Relaxed structures from a DFT study of B substituting for Si at the coincidence interface of B20 CoSi(001) with Ta-terminated WC-type TaN(0001)

They can include metastable forms and reference structures, such as a clean host or a free molecule. Learned potentials proposed many of the starting structures, and made any amorphous part.

A periodic cell (BCo80N63Si79Ta84), relaxed in r2SCAN with the first 74 atoms held:
307
Lattice="8.7644 0 0 -4.3822 17.5288 0 -0.3116 -1.0505 22.454" pbc="T T T"
Co 3.882 3.992 0.503
Co -0.502 4.121 0.508
Co 3.947 8.681 0.545
Co -0.561 8.758 0.528
Si 7.466 1.862 0.631
Si 3.067 6.29 0.577
Si -1.336 6.476 0.585
Si 2.982 1.716 0.663
Si 3.086 10.933 0.671
Si -1.466 11.014 0.71
Co -0.606 13.179 0.732
Co -0.593 17.106 0.742
Co 4.016 17.264 0.721
Co 4.055 13.082 0.756
Si 3.081 15.164 0.82
Si 1.692 13.062 0.906
Si -1.637 15.138 0.925
Si 1.684 17.248 0.906
Si 1.688 8.6 0.998
Si 1.69 4.043 1.128
Si 6.053 4.155 1.085
Co 0.833 6.434 1.306
Co 5.19 6.435 1.349
Si 6.054 8.641 1.275
Co 0.816 10.894 1.315
Co 5.2 1.917 1.366
Co 0.803 1.946 1.489
Co 0.853 15.151 1.524
Si -2.711 17.23 1.525
Co 5.17 10.843 1.577
Si -2.705 12.961 1.594
Co -3.662 15.147 1.78
N -0.018 4.941 19.437
N -0.019 -0.039 19.543
N 2.909 -0.026 19.532
N 5.828 0.007 19.532
N 7.292 2.448 19.5
N 1.429 2.474 19.473
N 4.379 2.505 19.486
N 2.913 4.954 19.464
N 5.825 4.983 19.461
N -1.473 7.415 19.494
N 1.437 7.44 19.463
N 4.38 7.473 19.518
N 0.001 9.927 19.483
N 2.921 9.933 19.542
N -2.922 9.959 19.544
N -1.463 12.439 19.6
N 1.44 12.474 19.552
N 4.381 12.469 19.633
N -2.93 14.991 19.624
N 0.008 15.025 19.561
N 2.909 14.967 19.618
Ta -1.467 4.138 20.834
Ta 2.89 1.722 20.862
Ta 2.886 6.648 20.875
Ta -1.422 9.074 20.869
Ta 4.372 -0.806 21.004
Ta 7.263 -0.847 20.96
Ta 0.023 1.628 21.005
Ta 5.803 1.726 21.044
Ta 1.437 4.118 21.017
Ta 4.364 4.226 20.956
Ta 0.008 6.552 20.969
Ta 5.821 6.644 21.05
Ta 1.441 9.048 21.025
Ta 4.381 9.159 21.033
Ta 0.008 11.543 21.02
Ta 2.894 11.606 20.99
Ta -1.439 14.159 20.99
Ta 1.46 -0.855 21.132
Ta 1.414 14.095 21.057
Ta -2.907 11.592 21.153
Ta 4.412 14.145 21.185
Co -1.424 5.434 2.621
Co 2.97 5.397 2.65
Co 7.318 0.987 2.732
Si 3.864 3.234 2.732
Si -0.556 3.27 2.732
Si -0.514 7.721 2.719
Si 3.837 7.698 2.727
Co 2.928 9.834 2.711
Co 3.002 1.008 2.824
Co -1.406 9.884 2.755
Si -0.485 12.092 2.878
Si 3.805 12.07 2.92
Co 2.922 14.154 2.886
Si -0.504 16.383 2.948
Co -1.405 14.203 2.987
Si 3.777 16.428 2.967
Si 0.822 5.477 3.464
Si 5.211 5.474 3.483
Si 0.818 9.883 3.545
Si 5.217 1.045 3.586
Si 0.804 1.069 3.636
Co 1.713 3.214 3.597
Co 6.085 3.207 3.578
Co 1.7 7.636 3.594
Co 6.092 7.638 3.588
Si 5.202 9.867 3.636
Si 0.827 14.21 3.717
Co -2.674 11.994 3.796
Co 1.688 11.985 3.795
Si -3.581 14.222 3.828
Co 1.689 16.34 3.809
Co -2.678 16.36 3.831
Co -0.519 4.162 4.835
Co 3.889 4.154 4.842
Si -1.381 6.304 4.896
Si 3.003 6.297 4.885
Co -0.513 8.548 4.899
Co 3.875 8.533 4.911
Co 3.888 -0.229 5.046
Co 8.248 -0.229 5.042
Si 2.998 1.907 4.984
Si 7.366 1.902 4.967
Si -1.368 10.668 5.072
Si 2.995 10.654 5.063
Co -0.502 12.9 5.095
Co 3.863 12.89 5.093
Si 2.987 15.038 5.157
Si -1.378 15.05 5.171
Si 1.612 4.115 5.682
Si 6.011 4.098 5.704
Co 0.74 1.966 5.825
Co 5.151 1.953 5.838
Co 0.738 6.347 5.753
Co 5.139 6.352 5.77
Si 1.621 8.476 5.77
Si 6.02 8.474 5.794
Si 1.604 -0.275 5.905
Co 0.745 10.697 5.94
Co 5.13 10.708 5.948
Si 1.625 17.229 5.903
Si -2.752 12.843 5.964
Si 1.628 12.834 5.955
Co -3.642 15.107 6.031
Co 0.755 15.088 6.014
Co -1.47 5.405 7.019
Co 2.924 5.405 7.001
Co 7.31 1.049 7.139
Co 2.914 1.059 7.147
Si -0.611 3.277 7.124
Si 3.813 3.284 7.077
Si -0.595 7.615 7.193
Si 3.808 7.625 7.162
Co -1.457 9.751 7.198
Co 2.918 9.752 7.182
Si -0.573 12.001 7.343
Co -1.466 14.175 7.306
Co 2.925 14.166 7.297
Si -0.574 16.436 7.304
Si 3.805 11.999 7.361
Si 3.803 16.447 7.369
Co 1.642 3.273 7.894
Si 0.738 5.423 7.867
Si 5.174 5.445 7.883
Si 5.185 1.12 8.003
Si 0.73 1.168 8.021
Co 6.065 3.216 7.981
Co 1.628 7.538 7.978
Co 6.062 7.531 8.06
Si 0.772 9.758 8.058
Si 5.179 9.796 8.063
Si 0.798 14.228 8.148
Co -2.704 11.95 8.207
Co 1.662 11.908 8.18
Si -3.616 14.26 8.164
Co 1.691 16.393 8.187
Co -2.729 16.458 8.163
Co 3.782 4.175 9.158
Co -0.627 4.175 9.277
Si 2.888 6.18 9.343
Co 3.814 8.467 9.319
Co 3.822 -0.098 9.364
Si 2.932 2.066 9.358
Co -0.567 8.442 9.427
Co 8.205 -0.045 9.527
Co -0.54 12.948 9.492
Co 3.819 12.935 9.528
B 1.601 4.196 9.638
Si -1.412 15.188 9.618
Si 2.953 10.547 9.695
Si -1.406 10.673 9.74
Si 2.956 15.105 9.847
Si 7.327 2.094 9.916
Si -1.44 6.269 9.9
Si 5.913 4.219 10.012
Co 4.976 2.13 10.138
Co 0.827 5.983 10.116
Co 4.966 6.289 10.097
Si 5.939 -0.064 10.205
Si 1.65 0.096 10.181
Co 0.872 2.381 10.157
Si 1.622 8.187 10.152
Si 5.933 8.386 10.17
Si -2.778 12.985 10.249
Co 0.762 10.488 10.313
Co 5.15 10.632 10.306
Si 1.586 12.782 10.255
Co 0.703 15.193 10.316
Co -3.572 15.288 10.331
Ta 2.933 1.595 12.14
Ta 1.52 4.184 12.099
Ta 2.925 6.688 12.13
Ta 4.414 4.15 12.153
Ta 7.39 4.076 12.173
Ta -1.432 9.263 12.216
Ta -1.452 14.176 12.243
Ta 0.01 1.527 12.259
Ta 5.883 1.598 12.32
Ta 5.899 6.673 12.306
Ta 0.013 6.756 12.251
Ta 4.354 9.164 12.267
Ta 2.935 11.656 12.26
Ta 0.003 11.764 12.322
Ta 4.361 14.088 12.337
Ta 2.942 16.578 12.268
Ta 0.003 16.681 12.291
Ta 1.487 9.261 12.4
Ta -2.93 11.675 12.446
Ta 1.487 14.18 12.417
Ta -2.947 16.599 12.441
N 1.472 2.452 13.648
N 0.029 5.006 13.642
N 2.936 4.989 13.633
N 4.395 2.457 13.667
N 7.342 2.466 13.721
N 5.872 4.964 13.662
N -1.448 7.532 13.731
N 1.477 7.507 13.726
N 4.407 7.486 13.722
N 0.004 -0.084 13.816
N 5.847 -0.071 13.768
N 2.92 -0.046 13.768
N -0.007 10.034 13.776
N 2.951 10.006 13.797
N 5.846 9.977 13.771
N -1.458 12.514 13.824
N 1.46 12.485 13.816
N -2.922 14.94 13.816
N -0.006 15 13.783
N 2.941 14.968 13.837
N 4.391 12.47 13.853
Ta 2.926 1.637 15.129
Ta 1.472 4.138 15.085
Ta 4.392 4.136 15.098
Ta 7.32 4.138 15.112
Ta 0.011 6.649 15.138
Ta 2.933 6.643 15.117
Ta 0.009 1.629 15.164
Ta 5.85 1.629 15.171
Ta 5.854 6.642 15.153
Ta 4.391 9.144 15.195
Ta -1.454 9.154 15.181
Ta 1.467 9.153 15.209
Ta 0.001 11.662 15.234
Ta 2.925 11.654 15.236
Ta -1.458 14.155 15.237
Ta -2.917 16.646 15.247
Ta 0 16.659 15.207
Ta 2.923 16.651 15.221
Ta -2.916 11.651 15.265
Ta 4.385 14.145 15.267
Ta 1.462 14.153 15.258
N 2.921 -0.036 16.647
N 1.463 2.471 16.582
N 4.382 2.472 16.587
N 7.307 2.462 16.599
N 0.009 4.964 16.564
N 2.922 4.965 16.558
N 5.843 4.967 16.573
N -1.459 7.467 16.604
N 1.465 7.466 16.601
N 4.385 7.469 16.607
N 0.001 9.977 16.648
N -0.002 -0.043 16.662
N 5.841 -0.035 16.65
N 2.928 9.977 16.66
N 5.841 9.973 16.662
N -1.463 12.485 16.699
N 1.462 12.481 16.69
N 4.382 12.481 16.714
N -2.924 14.979 16.709
N -0.004 14.99 16.686
N 2.925 14.982 16.703
Ta 2.915 1.638 18.039
Ta -1.469 4.131 18.011
Ta 1.455 4.133 18.027
Ta 4.377 4.14 18.025
Ta -0.004 6.623 18.036
Ta 2.919 6.628 18.027
Ta -0.008 1.629 18.068
Ta 5.835 1.639 18.074
Ta 5.835 6.632 18.059
Ta -1.466 9.126 18.065
Ta 1.461 9.13 18.086
Ta 4.382 9.135 18.101
Ta -0.002 11.638 18.12
Ta 2.922 11.639 18.132
Ta -1.463 14.15 18.148
Ta 1.457 14.151 18.146
Ta -2.929 16.656 18.143
Ta -0.006 16.669 18.109
Ta 2.914 16.657 18.116
Ta -2.925 11.641 18.165
Ta 4.379 14.146 18.188

A periodic cell (BCo80N63Si79Ta84), relaxed in r2SCAN with the first 74 atoms held:
307
Lattice="8.7644 0 0 -4.3822 17.5288 0 -0.3116 -1.0505 22.454" pbc="T T T"
Co 3.882 3.992 0.503
Co -0.502 4.121 0.508
Co 3.947 8.681 0.545
Co -0.561 8.758 0.528
Si 7.466 1.862 0.631
Si 3.067 6.29 0.577
Si -1.336 6.476 0.585
Si 2.982 1.716 0.663
Si 3.086 10.933 0.671
Si -1.466 11.014 0.71
Co -0.606 13.179 0.732
Co -0.593 17.106 0.742
Co 4.016 17.264 0.721
Co 4.055 13.082 0.756
Si 3.081 15.164 0.82
Si 1.692 13.062 0.906
Si -1.637 15.138 0.925
Si 1.684 17.248 0.906
Si 1.688 8.6 0.998
Si 1.69 4.043 1.128
Si 6.053 4.155 1.085
Co 0.833 6.434 1.306
Co 5.19 6.435 1.349
Si 6.054 8.641 1.275
Co 0.816 10.894 1.315
Co 5.2 1.917 1.366
Co 0.803 1.946 1.489
Co 0.853 15.151 1.524
Si -2.711 17.23 1.525
Co 5.17 10.843 1.577
Si -2.705 12.961 1.594
Co -3.662 15.147 1.78
N -0.018 4.941 19.437
N -0.019 -0.039 19.543
N 2.909 -0.026 19.532
N 5.828 0.007 19.532
N 7.292 2.448 19.5
N 1.429 2.474 19.473
N 4.379 2.505 19.486
N 2.913 4.954 19.464
N 5.825 4.983 19.461
N -1.473 7.415 19.494
N 1.437 7.44 19.463
N 4.38 7.473 19.518
N 0.001 9.927 19.483
N 2.921 9.933 19.542
N -2.922 9.959 19.544
N -1.463 12.439 19.6
N 1.44 12.474 19.552
N 4.381 12.469 19.633
N -2.93 14.991 19.624
N 0.008 15.025 19.561
N 2.909 14.967 19.618
Ta -1.467 4.138 20.834
Ta 2.89 1.722 20.862
Ta 2.886 6.648 20.875
Ta -1.422 9.074 20.869
Ta 4.372 -0.806 21.004
Ta 7.263 -0.847 20.96
Ta 0.023 1.628 21.005
Ta 5.803 1.726 21.044
Ta 1.437 4.118 21.017
Ta 4.364 4.226 20.956
Ta 0.008 6.552 20.969
Ta 5.821 6.644 21.05
Ta 1.441 9.048 21.025
Ta 4.381 9.159 21.033
Ta 0.008 11.543 21.02
Ta 2.894 11.606 20.99
Ta -1.439 14.159 20.99
Ta 1.46 -0.855 21.132
Ta 1.414 14.095 21.057
Ta -2.907 11.592 21.153
Ta 4.412 14.145 21.185
Co -1.405 5.445 2.621
Co 7.337 1.011 2.743
Si -0.535 3.287 2.742
Si 3.883 3.251 2.74
Co 2.988 5.408 2.651
Si -0.498 7.74 2.709
Si 3.853 7.716 2.717
Co -1.392 9.904 2.746
Co 2.941 9.855 2.706
Co 3.014 1.026 2.828
Si -0.473 12.122 2.869
Si 3.821 12.1 2.911
Co 2.933 14.181 2.89
Co -1.394 14.227 2.985
Si -0.487 16.409 2.952
Si 3.797 16.455 2.973
Si 0.844 5.503 3.466
Si 5.237 5.498 3.482
Si 0.834 9.922 3.528
Si 5.239 1.081 3.594
Co 1.731 3.242 3.616
Co 6.107 3.237 3.594
Co 1.717 7.666 3.578
Co 6.115 7.665 3.579
Si 5.225 9.901 3.626
Si 0.826 1.106 3.65
Si 0.842 14.255 3.718
Co -2.66 12.033 3.789
Co 1.701 12.032 3.78
Si -3.56 14.262 3.831
Co -2.663 16.399 3.838
Co 1.707 16.383 3.818
Co -0.478 4.203 4.849
Co 3.927 4.193 4.853
Si -1.342 6.342 4.888
Si 3.032 6.336 4.868
Co -0.488 8.593 4.876
Co 3.901 8.575 4.88
Si 3.033 1.952 4.994
Si 7.41 1.958 4.992
Si -1.341 10.719 5.047
Si 3.023 10.708 5.026
Co 3.917 -0.182 5.053
Co 8.277 -0.179 5.055
Co 3.884 12.94 5.081
Co -0.482 12.95 5.085
Si -1.352 15.102 5.17
Si 3.014 15.092 5.157
Si 1.645 4.176 5.708
Si 6.067 4.152 5.725
Co 5.18 6.407 5.744
Si 1.649 8.546 5.728
Co 5.193 2.01 5.845
Co 0.776 6.412 5.752
Si 6.057 8.538 5.764
Si 1.64 -0.215 5.92
Si 6.044 -0.234 5.919
Co 0.778 2.033 5.857
Co 0.77 10.766 5.904
Co 5.155 10.769 5.918
Si 1.654 12.899 5.937
Si -2.726 12.901 5.955
Co 0.781 15.149 6.011
Co -3.616 15.165 6.031
Co -1.381 5.481 7.032
Co 2.968 5.493 6.995
Si 3.864 3.35 7.073
Si 3.863 7.727 7.1
Co 2.951 9.832 7.129
Co 2.962 1.13 7.166
Co 7.365 1.129 7.168
Si -0.517 3.374 7.214
Si -0.548 7.706 7.167
Co -1.424 9.828 7.169
Si -0.548 12.069 7.331
Si 3.837 12.065 7.339
Co -1.437 14.235 7.303
Co 2.954 14.228 7.291
Si -0.535 16.497 7.314
Si 3.841 16.513 7.382
Si 5.272 5.56 7.848
Si 0.802 5.59 7.93
Si 5.242 1.21 8.022
Co 6.156 3.309 8.036
Co 1.703 3.386 7.951
Co 6.115 7.642 8.022
Co 1.674 7.726 7.95
Si 0.801 9.875 8.02
Si 5.215 9.875 8.03
Si 0.791 1.237 8.054
Co 1.692 11.99 8.15
Si 0.825 14.287 8.143
Co -2.677 12.01 8.197
Si -3.584 14.311 8.159
Co -2.689 16.504 8.172
Co 1.727 16.453 8.194
Co 3.955 4.297 9.089
Si 3.025 6.42 9.195
Co 3.813 8.592 9.265
Co 3.894 -0.038 9.375
Si 3.026 2.121 9.362
Co -0.511 8.577 9.405
Co -0.454 4.377 9.461
Co -0.52 13.004 9.494
Co 3.84 12.982 9.507
Co 8.249 -0.001 9.555
Si -1.381 15.24 9.639
Si 2.954 10.606 9.671
B 1.637 8.582 9.774
Si -1.389 10.759 9.781
Si 2.985 15.146 9.827
Si 7.396 2.191 9.903
Si -1.358 6.457 9.886
Si 1.94 4.413 9.983
Si 6.011 4.393 10.052
Co 4.998 6.429 10.084
Si 5.946 8.481 10.128
Si 5.99 -0.018 10.217
Si 1.715 0.11 10.188
Co 5.071 2.25 10.158
Co 0.922 2.33 10.18
Co 1.019 6.624 10.153
Si 1.614 12.819 10.239
Si -2.769 13.013 10.247
Co 0.801 10.533 10.262
Co 5.152 10.681 10.277
Co 0.742 15.219 10.321
Co -3.549 15.304 10.335
Ta 4.347 4.132 12.126
Ta 2.911 6.558 12.124
Ta 2.908 1.576 12.171
Ta 1.484 9.101 12.194
Ta 4.339 9.104 12.223
Ta -1.435 9.21 12.208
Ta 2.919 11.618 12.237
Ta -1.449 14.156 12.244
Ta -0.02 1.495 12.275
Ta 5.847 1.571 12.343
Ta 7.308 4.018 12.254
Ta 1.374 4.089 12.319
Ta -0.056 6.594 12.3
Ta 5.884 6.607 12.283
Ta 0.013 11.714 12.301
Ta 4.355 14.068 12.327
Ta 2.929 16.556 12.276
Ta -0.007 16.664 12.29
Ta -2.927 11.645 12.428
Ta 1.484 14.158 12.419
Ta -2.957 16.578 12.441
N 1.445 2.395 13.712
N 4.361 2.433 13.688
N 2.902 4.946 13.673
N 5.825 4.922 13.685
N 1.447 7.441 13.688
N 4.379 7.445 13.691
N -1.469 7.489 13.73
N 2.917 9.945 13.712
N 5.841 9.946 13.748
N 0.01 9.98 13.712
N -0.009 -0.112 13.825
N 2.908 -0.073 13.775
N 5.831 -0.101 13.779
N 7.302 2.415 13.767
N -0.036 4.949 13.758
N 1.455 12.45 13.797
N 4.387 12.438 13.831
N -1.459 12.484 13.803
N -2.927 14.915 13.809
N 2.934 14.94 13.835
N -0.011 14.973 13.784
Ta 4.365 4.11 15.114
Ta 2.911 6.617 15.113
Ta 5.829 6.619 15.149
Ta 1.456 9.119 15.147
Ta -0.012 1.595 15.19
Ta 2.91 1.604 15.152
Ta 5.828 1.598 15.188
Ta 1.446 4.106 15.152
Ta 7.286 4.105 15.154
Ta -0.012 6.625 15.158
Ta -1.464 9.127 15.162
Ta 4.375 9.116 15.163
Ta -2.922 11.623 15.249
Ta -0.001 11.626 15.21
Ta 2.917 11.617 15.207
Ta -1.462 14.125 15.231
Ta -0.01 16.63 15.212
Ta 2.913 16.621 15.226
Ta 1.456 14.122 15.254
Ta 4.378 14.115 15.26
Ta -2.927 16.618 15.251
N 1.448 2.445 16.61
N 7.29 2.439 16.62
N 4.368 2.453 16.601
N -0.01 4.948 16.595
N 2.91 4.951 16.577
N 5.823 4.954 16.586
N -1.475 7.453 16.603
N 1.454 7.456 16.589
N 4.372 7.456 16.598
N 0 9.954 16.624
N 2.917 9.953 16.632
N 5.833 9.954 16.646
N -0.01 -0.067 16.671
N 2.911 -0.059 16.654
N 5.832 -0.059 16.658
N -1.466 12.462 16.687
N 1.459 12.455 16.676
N 4.376 12.457 16.701
N -2.929 14.956 16.707
N -0.009 14.966 16.684
N 2.92 14.959 16.701
Ta 2.909 1.624 18.049
Ta -1.479 4.122 18.026
Ta 1.448 4.125 18.046
Ta 4.369 4.132 18.034
Ta -0.011 6.618 18.041
Ta 2.911 6.623 18.026
Ta -0.015 1.615 18.079
Ta 5.828 1.626 18.082
Ta 5.827 6.628 18.058
Ta -1.47 9.119 18.057
Ta 1.457 9.122 18.07
Ta 4.376 9.128 18.089
Ta -0.004 11.625 18.11
Ta 2.918 11.625 18.121
Ta -1.465 14.135 18.145
Ta 1.454 14.137 18.143
Ta -2.933 16.642 18.146
Ta 2.91 16.642 18.119
Ta -0.01 16.655 18.111
Ta -2.928 11.63 18.156
Ta 4.376 14.132 18.184

A periodic cell (BCo80N63Si79Ta84), relaxed in r2SCAN with the first 74 atoms held:
307
Lattice="8.7644 0 0 -4.3822 17.5288 0 -0.3116 -1.0505 22.454" pbc="T T T"
Co 3.882 3.992 0.503
Co -0.502 4.121 0.508
Co 3.947 8.681 0.545
Co -0.561 8.758 0.528
Si 7.466 1.862 0.631
Si 3.067 6.29 0.577
Si -1.336 6.476 0.585
Si 2.982 1.716 0.663
Si 3.086 10.933 0.671
Si -1.466 11.014 0.71
Co -0.606 13.179 0.732
Co -0.593 17.106 0.742
Co 4.016 17.264 0.721
Co 4.055 13.082 0.756
Si 3.081 15.164 0.82
Si 1.692 13.062 0.906
Si -1.637 15.138 0.925
Si 1.684 17.248 0.906
Si 1.688 8.6 0.998
Si 1.69 4.043 1.128
Si 6.053 4.155 1.085
Co 0.833 6.434 1.306
Co 5.19 6.435 1.349
Si 6.054 8.641 1.275
Co 0.816 10.894 1.315
Co 5.2 1.917 1.366
Co 0.803 1.946 1.489
Co 0.853 15.151 1.524
Si -2.711 17.23 1.525
Co 5.17 10.843 1.577
Si -2.705 12.961 1.594
Co -3.662 15.147 1.78
N -0.018 4.941 19.437
N -0.019 -0.039 19.543
N 2.909 -0.026 19.532
N 5.828 0.007 19.532
N 7.292 2.448 19.5
N 1.429 2.474 19.473
N 4.379 2.505 19.486
N 2.913 4.954 19.464
N 5.825 4.983 19.461
N -1.473 7.415 19.494
N 1.437 7.44 19.463
N 4.38 7.473 19.518
N 0.001 9.927 19.483
N 2.921 9.933 19.542
N -2.922 9.959 19.544
N -1.463 12.439 19.6
N 1.44 12.474 19.552
N 4.381 12.469 19.633
N -2.93 14.991 19.624
N 0.008 15.025 19.561
N 2.909 14.967 19.618
Ta -1.467 4.138 20.834
Ta 2.89 1.722 20.862
Ta 2.886 6.648 20.875
Ta -1.422 9.074 20.869
Ta 4.372 -0.806 21.004
Ta 7.263 -0.847 20.96
Ta 0.023 1.628 21.005
Ta 5.803 1.726 21.044
Ta 1.437 4.118 21.017
Ta 4.364 4.226 20.956
Ta 0.008 6.552 20.969
Ta 5.821 6.644 21.05
Ta 1.441 9.048 21.025
Ta 4.381 9.159 21.033
Ta 0.008 11.543 21.02
Ta 2.894 11.606 20.99
Ta -1.439 14.159 20.99
Ta 1.46 -0.855 21.132
Ta 1.414 14.095 21.057
Ta -2.907 11.592 21.153
Ta 4.412 14.145 21.185
Co -1.412 5.437 2.619
Co 2.982 5.399 2.649
Co 7.327 0.989 2.727
Si 3.876 3.237 2.73
Si -0.545 3.275 2.731
Si -0.501 7.723 2.718
Si 3.85 7.7 2.728
Co 2.942 9.834 2.709
Co -1.392 9.884 2.75
Co 3.013 1.009 2.819
Si -0.472 12.095 2.871
Si 3.819 12.074 2.914
Co 2.932 14.155 2.881
Si -0.493 16.385 2.941
Co -1.391 14.203 2.981
Si 3.787 16.433 2.963
Si 0.836 5.483 3.461
Si 5.228 5.48 3.479
Si 0.833 9.886 3.539
Si 5.23 1.049 3.578
Si 0.816 1.069 3.628
Co 1.726 3.217 3.593
Co 6.099 3.213 3.576
Co 1.716 7.642 3.59
Co 6.109 7.641 3.587
Si 5.221 9.867 3.631
Si 0.842 14.213 3.709
Co -2.656 11.997 3.789
Co 1.704 11.989 3.785
Si -3.563 14.224 3.82
Co 1.703 16.342 3.801
Co -2.664 16.359 3.821
Co -0.503 4.172 4.833
Co 3.921 4.157 4.835
Si -1.357 6.313 4.898
Si 3.03 6.302 4.881
Co 3.908 8.53 4.91
Co -0.487 8.552 4.898
Co 3.914 -0.231 5.032
Co 8.263 -0.23 5.035
Si 3.019 1.91 4.973
Si 7.383 1.907 4.957
Si 3.024 10.658 5.042
Si -1.338 10.673 5.059
Co -0.476 12.902 5.085
Co 3.888 12.895 5.081
Si 3.01 15.042 5.145
Si -1.354 15.052 5.158
Si 1.63 4.121 5.665
Si 6.042 4.107 5.709
Co 0.768 6.361 5.744
Co 0.744 1.951 5.803
Co 5.179 1.956 5.821
Co 5.171 6.362 5.764
Si 1.652 8.485 5.765
Si 6.049 8.482 5.798
Co 0.777 10.708 5.928
Co 5.161 10.719 5.924
Si 1.658 12.841 5.941
Si -2.757 17.247 5.889
Si 1.649 17.232 5.895
Si -2.723 12.851 5.951
Co -3.618 15.104 6.018
Co 0.785 15.087 5.999
Co -1.435 5.426 7.031
Co 2.936 5.405 6.976
Co 2.959 1.038 7.112
Co 7.34 1.054 7.127
Si -0.579 3.295 7.13
Si 3.854 3.29 7.058
Co 2.952 9.77 7.145
Si -0.542 7.637 7.206
Si 3.819 7.596 7.188
Co -1.401 9.763 7.19
Si -0.529 12.011 7.335
Si 3.844 12.014 7.343
Co -1.427 14.174 7.291
Co 2.96 14.169 7.281
Si -0.536 16.425 7.283
Si 3.832 16.444 7.362
Co 1.674 3.209 7.796
Si 0.791 5.49 7.869
Si 5.181 5.483 7.874
Si 0.757 1.115 7.997
Si 5.222 1.125 7.986
Co 6.098 3.228 7.997
Co 1.673 7.586 7.966
Si 5.252 9.838 8.021
Co 6.113 7.529 8.081
Si 0.819 9.775 8.053
Si 0.837 14.231 8.138
Co -2.695 16.433 8.14
Co 1.702 11.93 8.164
Co -2.658 11.969 8.194
Si -3.579 14.254 8.151
Co 1.73 16.388 8.179
Co 3.924 4.177 9.15
Co 3.935 8.578 9.224
Co 3.883 -0.131 9.334
Si 2.988 1.998 9.284
Co -0.596 4.242 9.305
Co -0.468 8.451 9.471
Co 3.861 12.946 9.522
Co -0.498 12.951 9.487
Co 8.23 -0.084 9.551
Si -1.373 15.172 9.601
Si 1.72 4.131 9.712
Si 3.023 10.6 9.662
Si -1.341 10.675 9.722
Si 2.993 15.112 9.845
Si 7.348 2.111 9.944
Si -1.369 6.321 9.867
Si 5.968 4.271 10.039
Co 5.015 2.13 10.118
Co 0.864 2.187 10.107
Co 1.025 6.181 10.116
Co 4.828 6.341 10.089
Si 1.882 8.26 10.09
Si 5.973 -0.062 10.201
Si 1.729 0.029 10.161
Si 5.965 8.399 10.164
Si 1.628 12.795 10.249
Si -2.733 12.976 10.25
Co 0.837 10.505 10.305
Co 5.215 10.666 10.298
Co 0.738 15.192 10.312
Co -3.53 15.27 10.329
B 3.011 5.367 10.503
Ta 2.911 1.596 12.141
Ta 4.359 4.163 12.131
Ta 7.347 4.075 12.221
Ta 1.471 4.178 12.222
Ta 2.904 6.706 12.247
Ta 4.334 9.158 12.232
Ta -1.443 9.262 12.214
Ta -1.454 14.178 12.248
Ta -0.007 1.538 12.274
Ta 5.859 1.602 12.324
Ta -0.013 6.698 12.256
Ta 5.868 6.652 12.272
Ta 2.926 11.654 12.26
Ta 0.001 11.761 12.31
Ta 4.359 14.086 12.331
Ta 2.928 16.579 12.278
Ta -0.009 16.686 12.278
Ta 1.451 9.248 12.382
Ta -2.935 11.669 12.445
Ta 1.483 14.182 12.418
Ta -2.965 16.599 12.438
N 1.454 2.443 13.679
N 4.375 2.462 13.671
N 7.317 2.456 13.744
N -0.004 5.003 13.698
N 2.924 4.993 13.676
N 5.844 4.962 13.675
N -1.473 7.519 13.715
N 1.437 7.502 13.747
N 4.396 7.496 13.732
N -0.01 -0.082 13.82
N 5.833 -0.072 13.768
N 2.909 -0.046 13.762
N -0.022 10.031 13.773
N 2.927 9.998 13.778
N 5.833 9.975 13.765
N -1.462 12.514 13.818
N 1.451 12.48 13.811
N -2.928 14.94 13.812
N -0.012 15 13.782
N 2.933 14.965 13.837
N 4.384 12.469 13.851
Ta 2.915 1.633 15.135
Ta 1.455 4.134 15.122
Ta 4.377 4.135 15.111
Ta 7.3 4.134 15.133
Ta 2.918 6.647 15.146
Ta -0.005 1.625 15.178
Ta 5.836 1.626 15.176
Ta -0.01 6.65 15.151
Ta 5.838 6.644 15.15
Ta 4.379 9.146 15.188
Ta -1.469 9.153 15.176
Ta 1.452 9.152 15.206
Ta -0.009 11.66 15.23
Ta 2.917 11.651 15.231
Ta -1.464 14.154 15.236
Ta -2.926 16.645 15.247
Ta 2.914 16.648 15.223
Ta -0.009 16.657 15.205
Ta -2.925 11.651 15.263
Ta 4.378 14.143 15.265
Ta 1.455 14.15 15.257
N 2.914 -0.039 16.648
N 1.453 2.467 16.596
N 4.373 2.47 16.593
N 7.296 2.459 16.609
N -0.004 4.965 16.581
N 2.913 4.964 16.575
N 5.831 4.968 16.58
N -1.472 7.468 16.605
N 1.452 7.47 16.609
N 4.378 7.473 16.611
N -0.008 9.977 16.645
N -0.009 -0.047 16.666
N 5.834 -0.039 16.652
N 2.92 9.976 16.656
N 5.833 9.973 16.659
N -1.469 12.484 16.697
N 1.457 12.479 16.687
N 4.377 12.48 16.712
N -2.929 14.978 16.709
N -0.009 14.988 16.685
N 2.919 14.979 16.703
Ta 2.911 1.635 18.042
Ta -1.475 4.13 18.018
Ta 1.45 4.133 18.038
Ta 4.372 4.14 18.031
Ta -0.011 6.624 18.042
Ta 2.914 6.63 18.034
Ta -0.013 1.626 18.073
Ta 5.83 1.636 18.077
Ta 5.83 6.634 18.061
Ta -1.471 9.127 18.064
Ta 1.457 9.131 18.086
Ta 4.378 9.137 18.1
Ta -0.006 11.638 18.119
Ta 2.918 11.638 18.13
Ta -1.466 14.149 18.148
Ta 1.454 14.15 18.145
Ta -2.932 16.654 18.144
Ta -0.009 16.667 18.108
Ta 2.911 16.654 18.117
Ta -2.928 11.641 18.163
Ta 4.377 14.145 18.187
